Relaxed structures: P42/nmc ZrO2(100) on C2/c BiO2(100)

3 cells of ZrO2(100) on 2 of BiO2(100), with [001] along [010]; the film is strained by +3.1% and −0.7% in the plane and −1.3% along its normal. The learned potential PET-MAD placed the film on the substrate, for up to three pairs of terminations. DFT then relaxed up to 6 Å on each side of the interface, with the rest of the substrate held and the rest of the film rigid, and the same atoms of each slab alone.

The interface (32 Bi, 130 O and 33 Zr atoms), relaxed in r2SCAN+rVV10:
195
Lattice="5.1653 0 0 0 11.1246 0 0 0 56" pbc="T T F"
Bi 3.697 1.939 7.135
Bi 3.697 7.501 7.135
O 4.634 3.796 7.604
O 4.634 9.358 7.604
O 0.402 1.126 7.666
O 0.402 6.689 7.666
O 2.357 3.048 8.631
O 2.357 8.61 8.631
O 3.01 0.514 8.748
O 3.01 6.077 8.748
Bi 1.235 1.476 9.51
Bi 3.931 4.289 9.46
Bi 1.235 7.038 9.51
Bi 3.931 9.851 9.46
O 4.843 2.612 10.395
O 0.382 5.327 10.351
O 4.843 8.174 10.395
O 0.382 10.889 10.351
O 2.124 1.957 11.323
O 3.03 4.745 11.269
O 2.124 7.52 11.323
O 3.03 10.307 11.269
Bi 3.802 1.066 12.403
Bi 1.363 3.847 12.403
Bi 3.802 6.628 12.403
Bi 1.363 9.41 12.403
O 2.144 0.163 13.499
O 3.021 2.945 13.499
O 2.144 5.726 13.499
O 3.021 8.507 13.499
O 0.334 2.335 14.473
O 4.831 5.116 14.473
O 0.334 7.897 14.473
O 4.831 10.678 14.473
Bi 1.291 0.657 15.333
Bi 3.874 3.438 15.333
Bi 1.291 6.219 15.333
Bi 3.874 9 15.333
O 2.917 1.76 16.192
O 2.249 4.541 16.192
O 2.917 7.322 16.192
O 2.249 10.103 16.192
O 0.438 1.15 17.166
O 4.727 3.931 17.166
O 0.438 6.712 17.166
O 4.727 9.493 17.166
Bi 3.946 0.247 18.262
Bi 1.22 3.028 18.262
Bi 3.946 5.809 18.262
Bi 1.22 8.591 18.262
O 4.727 2.126 19.358
O 0.438 4.907 19.358
O 4.727 7.688 19.358
O 0.438 10.469 19.358
O 2.249 1.516 20.332
O 2.917 4.297 20.332
O 2.249 7.078 20.332
O 2.917 9.859 20.332
Bi 3.874 2.619 21.191
Bi 1.291 5.4 21.191
Bi 3.874 8.181 21.191
Bi 1.291 10.962 21.191
O 4.831 0.941 22.051
O 0.334 3.722 22.051
O 4.831 6.503 22.051
O 0.334 9.284 22.051
O 2.144 0.331 23.024
O 3.021 3.112 23.024
O 2.144 5.893 23.024
O 3.021 8.675 23.024
Bi 1.363 2.209 24.12
Bi 3.802 4.991 24.12
Bi 1.363 7.772 24.12
Bi 3.802 10.553 24.12
O 1.974 4.216 25.015
O 3.108 1.295 25.123
O 3.041 6.898 25.239
O 2.101 9.663 25.305
O 4.662 3.485 26.049
O 0.26 0.562 26.273
O 0.279 6.246 26.273
O 4.762 9.036 26.454
Bi 1.161 4.463 26.878
Bi 3.888 1.79 27.001
Bi 3.842 7.325 27.135
O 1.944 2.583 27.158
Bi 1.264 10.052 27.227
O 2.855 5.484 27.699
O 2.859 0.143 27.928
O 2.12 8.263 27.909
O 0.681 4.449 28.898
O 4.087 2.438 29.004
O 4.505 7.071 29.124
O 0.438 10.803 29.091
Bi 1.684 1.533 29.35
Bi 1.863 6.087 29.555
Zr 4.567 3.472 30.92
O 2.864 4.708 30.867
O 2.887 0.851 30.974
O 0.672 8.914 31.108
O 3.317 8.927 31.087
O 0.301 1.513 31.25
Zr 4.654 7.333 31.174
Zr 4.657 10.67 31.155
O 0.282 5.287 31.268
O 3.568 3.085 32.666
Zr 2.082 8.929 32.723
Zr 1.986 1.439 32.795
O 0.987 3.313 32.835
Zr 1.892 5.165 32.842
O 3.454 6.868 32.756
O 0.935 10.697 32.822
O 0.942 7.087 32.865
O 3.518 10.666 32.931
Zr 4.569 3.25 34.527
O 3.014 5.01 34.545
O 0.411 5.148 34.544
O 0.462 1.417 34.568
O 3.048 1.467 34.588
Zr 4.591 7.037 34.579
O 3.04 8.728 34.573
O 0.427 8.856 34.646
Zr 4.635 10.701 34.623
Zr 1.978 1.404 36.341
O 0.982 3.258 36.342
O 3.546 3.259 36.341
Zr 1.978 5.112 36.341
O 0.982 6.967 36.342
O 3.546 6.967 36.341
Zr 1.978 8.82 36.341
O 0.982 10.675 36.342
O 3.546 10.675 36.341
O 0.427 1.399 38.115
O 3.028 1.396 38.116
Zr 4.593 3.255 38.116
O 0.427 5.107 38.115
O 3.028 5.104 38.116
Zr 4.593 6.963 38.116
O 0.427 8.816 38.115
O 3.028 8.812 38.116
Zr 4.593 10.671 38.116
Zr 1.978 1.404 39.89
O 0.982 3.258 39.89
O 3.546 3.259 39.889
Zr 1.978 5.112 39.89
O 0.982 6.967 39.89
O 3.546 6.967 39.889
Zr 1.978 8.82 39.89
O 0.982 10.675 39.89
O 3.546 10.675 39.889
O 0.427 1.399 41.663
O 3.028 1.396 41.664
Zr 4.593 3.255 41.664
O 0.427 5.107 41.663
O 3.028 5.104 41.664
Zr 4.593 6.963 41.664
O 0.427 8.816 41.663
O 3.028 8.812 41.664
Zr 4.593 10.671 41.664
Zr 1.978 1.404 43.438
O 0.982 3.258 43.438
O 3.546 3.259 43.437
Zr 1.978 5.112 43.438
O 0.982 6.967 43.438
O 3.546 6.967 43.437
Zr 1.978 8.82 43.438
O 0.982 10.675 43.438
O 3.546 10.675 43.437
O 0.385 1.408 45.091
Zr 4.649 3.266 45.105
O 0.385 5.116 45.091
Zr 4.649 6.974 45.105
O 0.385 8.824 45.091
Zr 4.649 10.682 45.105
O 2.996 1.398 45.247
O 2.996 5.106 45.247
O 2.996 8.814 45.247
O 1.167 3.258 47.015
O 3.703 3.255 46.996
O 1.167 6.966 47.015
O 3.703 6.964 46.996
O 1.167 10.674 47.015
O 3.703 10.672 46.996
Zr 2.343 1.403 47.259
Zr 2.343 5.111 47.259
Zr 2.343 8.819 47.259
Zr 4.976 3.257 48.525
Zr 4.976 6.965 48.525
Zr 4.976 10.674 48.525
O 0.904 1.404 48.828
O 3.645 1.402 48.798
O 0.904 5.112 48.828
O 3.645 5.11 48.798
O 0.904 8.82 48.828
O 3.645 8.819 48.798

The strained slab of P42/nmc ZrO2(100) alone (66 O and 33 Zr atoms), relaxed in r2SCAN+rVV10:
99
Lattice="5.1653 0 0 0 11.1246 0 0 0 32" pbc="T T F"
O 0.902 1.467 7.106
O 1.002 5.058 7.066
O 3.718 5.083 7.121
O 3.405 9.207 7.064
O 3.62 1.389 7.157
O 0.723 8.714 7.167
Zr 5.002 3.229 7.4
Zr 5.078 6.817 7.385
Zr 4.813 10.701 7.392
Zr 2.302 1.402 8.707
Zr 2.405 5.087 8.671
Zr 2.269 8.873 8.67
O 3.73 7.032 8.834
O 3.703 3.255 8.921
O 1.199 6.879 8.935
O 1.101 10.682 8.877
O 1.159 3.282 8.956
O 3.646 10.739 9.012
O 3.034 1.481 10.69
O 3.038 5.17 10.65
O 3.048 8.812 10.662
O 0.441 1.391 10.791
Zr 4.691 3.236 10.799
Zr 4.669 6.963 10.775
O 0.455 8.815 10.768
Zr 4.698 10.65 10.803
O 0.403 5.112 10.855
Zr 2.017 1.413 12.473
O 1.021 3.268 12.473
O 3.585 3.268 12.472
Zr 2.017 5.122 12.473
O 1.021 6.976 12.473
O 3.585 6.976 12.472
Zr 2.017 8.83 12.473
O 1.021 10.684 12.473
O 3.585 10.685 12.472
O 0.466 1.408 14.246
O 3.067 1.405 14.247
Zr 4.632 3.264 14.247
O 0.466 5.117 14.246
O 3.067 5.113 14.247
Zr 4.632 6.972 14.247
O 0.466 8.825 14.246
O 3.067 8.822 14.247
Zr 4.632 10.68 14.247
Zr 2.017 1.413 16.021
O 1.021 3.268 16.021
O 3.585 3.268 16.02
Zr 2.017 5.122 16.021
O 1.021 6.976 16.021
O 3.585 6.976 16.02
Zr 2.017 8.83 16.021
O 1.021 10.684 16.021
O 3.585 10.685 16.02
O 0.466 1.408 17.795
O 3.067 1.405 17.795
Zr 4.632 3.264 17.795
O 0.466 5.117 17.795
O 3.067 5.113 17.795
Zr 4.632 6.972 17.795
O 0.466 8.825 17.795
O 3.067 8.822 17.795
Zr 4.632 10.68 17.795
Zr 2.017 1.413 19.569
O 1.021 3.268 19.569
O 3.585 3.268 19.568
Zr 2.017 5.122 19.569
O 1.021 6.976 19.569
O 3.585 6.976 19.568
Zr 2.017 8.83 19.569
O 1.021 10.684 19.569
O 3.585 10.685 19.568
O 0.424 1.417 21.223
Zr 4.688 3.275 21.236
O 0.424 5.125 21.223
Zr 4.688 6.983 21.236
O 0.424 8.833 21.223
Zr 4.688 10.692 21.236
O 3.035 1.407 21.378
O 3.035 5.115 21.378
O 3.035 8.823 21.378
O 1.206 3.267 23.146
O 3.742 3.265 23.127
O 1.206 6.975 23.146
O 3.742 6.973 23.127
O 1.206 10.683 23.146
O 3.742 10.681 23.127
Zr 2.382 1.412 23.39
Zr 2.382 5.12 23.39
Zr 2.382 8.828 23.39
Zr 5.015 3.266 24.656
Zr 5.015 6.975 24.656
Zr 5.015 10.683 24.656
O 3.683 1.411 24.929
O 3.683 5.12 24.929
O 3.683 8.828 24.929
O 0.943 1.413 24.959
O 0.943 5.121 24.959
O 0.943 8.829 24.959
